Relaxed structures from a DFT study of H2S adsorbed on bare monoclinic WO3(001)

They can include metastable forms and reference structures, such as a clean host or a free molecule. Learned potentials proposed many of the starting structures, and made any amorphous part.

A slab (H2O96SW32), relaxed in r2SCAN+rVV10 with the first 64 atoms held:
131
Lattice="10.4162 0 0 -0.0416 10.4161 0 0 0 33" pbc="T T F"
O 4.424 1.112 5
O 9.318 1.441 5.007
O 9.612 6.32 5
O 4.089 6.649 5.007
W 4.149 1.048 6.661
W 9.277 1.123 6.662
O 8.126 4.812 6.746
O 2.88 4.854 6.699
W 4.048 6.331 6.662
W 9.336 6.256 6.661
O 2.897 10.02 6.746
O 8.067 10.062 6.699
O 2.665 2.281 6.782
O 5.561 5.127 6.781
O 7.852 7.489 6.782
O 0.332 10.335 6.781
O 7.856 2.3 7.171
O 0.109 2.528 7.24
O 5.28 2.561 7.194
O 0.368 5.108 7.168
O 2.628 7.508 7.171
O 5.297 7.737 7.24
O 0.051 7.769 7.194
O 5.555 10.316 7.168
W 1.564 3.659 7.407
W 6.673 3.763 7.408
W 6.751 8.867 7.407
W 1.444 8.971 7.408
O 9.296 0.739 8.964
O 3.805 1.02 8.976
O 4.067 5.947 8.964
O 8.992 6.228 8.976
O 1.916 3.687 9.095
O 6.723 4.072 9.104
O 7.103 8.895 9.095
O 1.494 9.28 9.104
W 4.215 0.994 10.665
W 9.344 1.102 10.664
O 0.459 2.131 10.727
O 5.624 2.179 10.667
O 8.207 2.538 10.728
O 0.05 4.708 10.725
W 9.402 6.202 10.665
W 4.115 6.31 10.664
O 5.646 7.339 10.727
O 0.395 7.387 10.667
O 2.978 7.746 10.728
O 5.237 9.916 10.725
O 3.039 2.491 11.233
O 5.211 4.751 11.222
O 2.626 5.152 11.223
O 8.226 7.699 11.233
O -0.018 9.959 11.222
O 7.813 10.36 11.223
W 1.601 3.622 11.293
W 6.707 3.693 11.293
O 7.883 5.107 11.284
W 6.788 8.83 11.293
W 1.478 8.902 11.293
O 2.654 10.315 11.284
O 4.554 1.029 12.857
O 9.432 1.367 12.868
O 9.741 6.237 12.857
O 4.203 6.575 12.868
O 6.737 3.255 12.977
O 1.204 3.594 12.988
O 1.507 8.463 12.977
O 6.389 8.804 12.988
W 4.146 0.992 14.549
W 4.235 6.132 14.549
W 9.334 6.203 14.549
W 9.466 0.928 14.561
O 2.719 2.133 14.611
O 3.069 4.717 14.553
O 8.319 4.678 14.615
O 5.743 5.089 14.619
O 7.905 7.346 14.602
O 3.092 9.879 14.61
O 8.251 9.934 14.573
O 0.512 10.297 14.636
O 7.966 2.096 15.113
O 5.292 2.495 15.12
O 0.487 5.136 15.114
O 2.733 7.285 15.104
O 0.062 7.707 15.124
O 5.669 10.339 15.12
O 0.134 2.455 15.177
W 6.816 3.517 15.177
W 1.539 3.634 15.176
O 5.309 7.657 15.167
W 1.593 8.719 15.178
W 6.72 8.834 15.173
O 3.831 0.935 16.743
O 4.232 5.759 16.74
O 9.019 6.147 16.735
O 9.455 0.599 16.754
O 1.962 3.624 16.865
O 6.862 3.893 16.878
O 7.113 8.782 16.866
O 1.677 9.072 16.878
W 4.181 0.972 18.431
W 4.285 6.047 18.44
W 9.373 6.185 18.422
W 9.53 0.866 18.473
O 0.527 2.057 18.588
O 5.662 2.064 18.594
O 8.328 2.364 18.615
O 0.443 7.262 18.588
O 0.135 4.702 18.669
O 5.677 7.24 18.687
O 3.114 7.531 18.693
O 5.304 9.902 18.685
O 8.298 7.568 19.044
O 0.147 9.848 18.977
O 7.958 10.231 18.99
O 3.109 2.36 19.054
W 6.919 3.488 19.142
O 5.364 4.668 19.064
O 2.805 5.034 19.107
O 8.043 4.997 19.137
O 2.812 10.198 19.15
W 1.597 3.586 19.156
W 1.685 8.693 19.162
W 6.784 8.796 19.156
O 6.914 3.142 20.805
O 1.298 3.486 20.817
O 1.593 8.4 20.823
O 6.591 8.776 20.838
S 9.617 1.137 21.31
H 8.737 0.142 21.526
H 8.658 2.078 21.457

A slab (H2O96SW32), relaxed in r2SCAN+rVV10 with the first 64 atoms held:
131
Lattice="10.4162 0 0 -0.0416 10.4161 0 0 0 33" pbc="T T F"
O 4.424 1.112 5
O 9.318 1.441 5.007
O 9.612 6.32 5
O 4.089 6.649 5.007
W 4.149 1.048 6.661
W 9.277 1.123 6.662
O 8.126 4.812 6.746
O 2.88 4.854 6.699
W 4.048 6.331 6.662
W 9.336 6.256 6.661
O 2.897 10.02 6.746
O 8.067 10.062 6.699
O 2.665 2.281 6.782
O 5.561 5.127 6.781
O 7.852 7.489 6.782
O 0.332 10.335 6.781
O 7.856 2.3 7.171
O 0.109 2.528 7.24
O 5.28 2.561 7.194
O 0.368 5.108 7.168
O 2.628 7.508 7.171
O 5.297 7.737 7.24
O 0.051 7.769 7.194
O 5.555 10.316 7.168
W 1.564 3.659 7.407
W 6.673 3.763 7.408
W 6.751 8.867 7.407
W 1.444 8.971 7.408
O 9.296 0.739 8.964
O 3.805 1.02 8.976
O 4.067 5.947 8.964
O 8.992 6.228 8.976
O 1.916 3.687 9.095
O 6.723 4.072 9.104
O 7.103 8.895 9.095
O 1.494 9.28 9.104
W 4.215 0.994 10.665
W 9.344 1.102 10.664
O 0.459 2.131 10.727
O 5.624 2.179 10.667
O 8.207 2.538 10.728
O 0.05 4.708 10.725
W 9.402 6.202 10.665
W 4.115 6.31 10.664
O 5.646 7.339 10.727
O 0.395 7.387 10.667
O 2.978 7.746 10.728
O 5.237 9.916 10.725
O 3.039 2.491 11.233
O 5.211 4.751 11.222
O 2.626 5.152 11.223
O 8.226 7.699 11.233
O -0.018 9.959 11.222
O 7.813 10.36 11.223
W 1.601 3.622 11.293
W 6.707 3.693 11.293
O 7.883 5.107 11.284
W 6.788 8.83 11.293
W 1.478 8.902 11.293
O 2.654 10.315 11.284
O 4.554 1.029 12.857
O 9.432 1.367 12.868
O 9.741 6.237 12.857
O 4.203 6.575 12.868
O 6.734 3.255 12.977
O 1.201 3.595 12.988
O 1.508 8.463 12.977
O 6.39 8.803 12.988
W 9.463 0.922 14.548
W 4.145 0.995 14.549
W 9.33 6.199 14.548
O 2.717 2.138 14.602
O 3.061 4.727 14.572
O 8.318 4.671 14.605
O 5.737 5.089 14.642
W 4.234 6.136 14.561
O 7.903 7.341 14.61
O 3.09 9.886 14.616
O 8.254 9.923 14.551
O 0.514 10.297 14.615
O 7.961 2.076 15.101
O 5.29 2.498 15.125
O 0.479 5.13 15.12
O 2.734 7.304 15.112
O 0.06 7.704 15.121
O 5.674 10.345 15.113
O 0.122 2.447 15.171
W 6.821 3.51 15.176
W 1.531 3.626 15.173
O 5.318 7.665 15.174
W 1.584 8.725 15.176
W 6.723 8.841 15.175
O 9.453 0.54 16.73
O 3.832 0.939 16.738
O 9.01 6.139 16.736
O 4.217 5.817 16.763
O 1.931 3.579 16.863
O 6.913 3.862 16.876
O 7.139 8.828 16.867
O 1.63 9.104 16.877
W 9.514 0.835 18.429
W 4.184 0.979 18.425
W 9.368 6.178 18.423
W 4.293 6.063 18.487
O 5.673 2.053 18.589
O 0.425 7.277 18.582
O 5.703 7.266 18.613
O 3.091 7.574 18.615
O 0.492 2.029 18.652
O 8.348 2.323 18.692
O 0.116 4.695 18.668
O 5.318 9.91 18.676
O 3.109 2.362 19.047
O 5.383 4.638 18.963
O 2.764 5.023 19.012
O 8.292 7.57 19.044
W 1.691 8.697 19.136
W 6.785 8.793 19.147
O 0.13 9.878 19.061
O 2.809 10.209 19.138
O 7.985 10.244 19.092
W 6.92 3.482 19.16
W 1.588 3.58 19.153
O 8.041 4.994 19.152
O 6.828 3.192 20.821
O 1.35 3.536 20.826
O 1.669 8.345 20.798
O 6.507 8.697 20.82
S 4.27 6.271 21.302
H 3.188 7.073 21.421
H 5.132 7.3 21.459

A slab (H2O96SW32), relaxed in r2SCAN+rVV10 with the first 64 atoms held:
131
Lattice="10.4162 0 0 -0.0416 10.4161 0 0 0 33" pbc="T T F"
O 4.424 1.112 5
O 9.318 1.441 5.007
O 9.612 6.32 5
O 4.089 6.649 5.007
W 4.149 1.048 6.661
W 9.277 1.123 6.662
O 8.126 4.812 6.746
O 2.88 4.854 6.699
W 4.048 6.331 6.662
W 9.336 6.256 6.661
O 2.897 10.02 6.746
O 8.067 10.062 6.699
O 2.665 2.281 6.782
O 5.561 5.127 6.781
O 7.852 7.489 6.782
O 0.332 10.335 6.781
O 7.856 2.3 7.171
O 0.109 2.528 7.24
O 5.28 2.561 7.194
O 0.368 5.108 7.168
O 2.628 7.508 7.171
O 5.297 7.737 7.24
O 0.051 7.769 7.194
O 5.555 10.316 7.168
W 1.564 3.659 7.407
W 6.673 3.763 7.408
W 6.751 8.867 7.407
W 1.444 8.971 7.408
O 9.296 0.739 8.964
O 3.805 1.02 8.976
O 4.067 5.947 8.964
O 8.992 6.228 8.976
O 1.916 3.687 9.095
O 6.723 4.072 9.104
O 7.103 8.895 9.095
O 1.494 9.28 9.104
W 4.215 0.994 10.665
W 9.344 1.102 10.664
O 0.459 2.131 10.727
O 5.624 2.179 10.667
O 8.207 2.538 10.728
O 0.05 4.708 10.725
W 9.402 6.202 10.665
W 4.115 6.31 10.664
O 5.646 7.339 10.727
O 0.395 7.387 10.667
O 2.978 7.746 10.728
O 5.237 9.916 10.725
O 3.039 2.491 11.233
O 5.211 4.751 11.222
O 2.626 5.152 11.223
O 8.226 7.699 11.233
O -0.018 9.959 11.222
O 7.813 10.36 11.223
W 1.601 3.622 11.293
W 6.707 3.693 11.293
O 7.883 5.107 11.284
W 6.788 8.83 11.293
W 1.478 8.902 11.293
O 2.654 10.315 11.284
O 4.554 1.029 12.857
O 9.432 1.367 12.868
O 9.741 6.237 12.857
O 4.203 6.575 12.868
O 6.736 3.255 12.978
O 1.205 3.593 12.988
O 1.504 8.463 12.977
O 6.391 8.801 12.988
W 4.147 0.986 14.549
W 4.234 6.134 14.549
W 9.337 6.197 14.55
W 9.464 0.929 14.56
O 2.721 2.132 14.614
O 3.07 4.716 14.554
O 8.32 4.676 14.612
O 5.742 5.09 14.619
O 7.909 7.343 14.612
O 3.091 9.877 14.605
O 8.252 9.933 14.571
O 0.512 10.297 14.637
O 7.967 2.096 15.114
O 5.292 2.493 15.125
O 0.49 5.135 15.11
O 2.732 7.287 15.101
O 0.062 7.705 15.127
O 5.672 10.337 15.116
O 0.136 2.454 15.178
W 6.813 3.517 15.176
W 1.542 3.63 15.177
O 5.311 7.657 15.17
W 1.59 8.72 15.178
W 6.723 8.831 15.175
O 3.831 0.915 16.735
O 4.222 5.769 16.743
O 9.033 6.128 16.744
O 9.453 0.594 16.751
O 1.962 3.624 16.867
O 6.861 3.904 16.873
O 7.117 8.786 16.868
O 1.676 9.07 16.88
W 4.193 0.958 18.42
W 4.279 6.06 18.443
W 9.381 6.167 18.433
W 9.52 0.883 18.465
O 0.528 2.057 18.586
O 5.661 2.067 18.566
O 8.321 2.365 18.587
O 0.44 7.264 18.604
O 0.145 4.698 18.69
O 5.675 7.245 18.683
O 3.105 7.531 18.707
O 5.314 9.9 18.684
O 3.119 2.352 19.046
O 8.297 7.559 19.048
O 0.147 9.863 18.98
O 7.964 10.232 19.007
W 6.906 3.492 19.14
O 5.364 4.675 19.064
O 2.809 5.03 19.115
O 2.814 10.199 19.147
W 1.618 3.574 19.16
O 8.047 4.99 19.151
W 1.67 8.706 19.165
W 6.8 8.788 19.161
O 6.886 3.114 20.789
O 1.334 3.451 20.823
O 1.579 8.437 20.833
O 6.589 8.767 20.841
S 9.512 1.31 21.312
H 8.664 0.297 21.569
H 0.177 0.549 21.564

A slab (H2O96SW32), relaxed in r2SCAN+rVV10 with the first 64 atoms held:
131
Lattice="10.4162 0 0 -0.0416 10.4161 0 0 0 33" pbc="T T F"
O 4.424 1.112 5
O 9.318 1.441 5.007
O 9.612 6.32 5
O 4.089 6.649 5.007
W 4.149 1.048 6.661
W 9.277 1.123 6.662
O 8.126 4.812 6.746
O 2.88 4.854 6.699
W 4.048 6.331 6.662
W 9.336 6.256 6.661
O 2.897 10.02 6.746
O 8.067 10.062 6.699
O 2.665 2.281 6.782
O 5.561 5.127 6.781
O 7.852 7.489 6.782
O 0.332 10.335 6.781
O 7.856 2.3 7.171
O 0.109 2.528 7.24
O 5.28 2.561 7.194
O 0.368 5.108 7.168
O 2.628 7.508 7.171
O 5.297 7.737 7.24
O 0.051 7.769 7.194
O 5.555 10.316 7.168
W 1.564 3.659 7.407
W 6.673 3.763 7.408
W 6.751 8.867 7.407
W 1.444 8.971 7.408
O 9.296 0.739 8.964
O 3.805 1.02 8.976
O 4.067 5.947 8.964
O 8.992 6.228 8.976
O 1.916 3.687 9.095
O 6.723 4.072 9.104
O 7.103 8.895 9.095
O 1.494 9.28 9.104
W 4.215 0.994 10.665
W 9.344 1.102 10.664
O 0.459 2.131 10.727
O 5.624 2.179 10.667
O 8.207 2.538 10.728
O 0.05 4.708 10.725
W 9.402 6.202 10.665
W 4.115 6.31 10.664
O 5.646 7.339 10.727
O 0.395 7.387 10.667
O 2.978 7.746 10.728
O 5.237 9.916 10.725
O 3.039 2.491 11.233
O 5.211 4.751 11.222
O 2.626 5.152 11.223
O 8.226 7.699 11.233
O -0.018 9.959 11.222
O 7.813 10.36 11.223
W 1.601 3.622 11.293
W 6.707 3.693 11.293
O 7.883 5.107 11.284
W 6.788 8.83 11.293
W 1.478 8.902 11.293
O 2.654 10.315 11.284
O 4.554 1.029 12.857
O 9.432 1.367 12.868
O 9.741 6.237 12.857
O 4.203 6.575 12.868
O 6.736 3.255 12.977
O 1.202 3.596 12.988
O 1.508 8.464 12.977
O 6.391 8.802 12.988
W 9.464 0.924 14.549
W 4.147 0.994 14.549
W 9.333 6.199 14.549
O 2.718 2.138 14.603
O 3.064 4.726 14.574
O 8.321 4.671 14.611
O 5.741 5.089 14.637
W 4.237 6.136 14.56
O 7.906 7.341 14.612
O 3.091 9.886 14.615
O 8.256 9.925 14.553
O 0.514 10.298 14.62
O 7.962 2.077 15.105
O 5.291 2.498 15.124
O 0.483 5.131 15.119
O 2.736 7.304 15.112
O 0.062 7.704 15.12
O 5.674 10.344 15.114
O 0.122 2.45 15.166
W 6.822 3.511 15.177
W 1.533 3.626 15.173
O 5.321 7.664 15.176
W 1.587 8.725 15.177
W 6.727 8.842 15.176
O 9.46 0.551 16.74
O 3.832 0.937 16.735
O 9.019 6.142 16.743
O 4.226 5.81 16.754
O 1.924 3.572 16.866
O 6.906 3.865 16.878
O 7.148 8.832 16.866
O 1.633 9.099 16.878
W 9.513 0.839 18.44
W 4.188 0.975 18.422
W 9.37 6.177 18.431
W 4.301 6.074 18.474
O 5.673 2.054 18.586
O 0.433 7.271 18.596
O 5.714 7.265 18.59
O 3.1 7.572 18.618
O 0.49 2.03 18.689
O 8.344 2.323 18.691
O 0.116 4.692 18.685
O 5.322 9.91 18.672
O 3.111 2.359 19.045
O 5.375 4.639 18.977
O 2.769 5.023 18.988
O 8.297 7.568 19.055
W 1.69 8.697 19.142
O 0.135 9.874 19.063
O 2.813 10.206 19.136
O 7.992 10.242 19.108
W 6.913 3.485 19.161
W 1.599 3.585 19.156
O 8.039 4.991 19.151
W 6.787 8.792 19.158
O 6.822 3.19 20.823
O 1.405 3.568 20.838
O 1.686 8.353 20.805
O 6.489 8.694 20.819
S 4.383 6.347 21.311
H 3.508 5.346 21.524
H 3.421 7.283 21.459
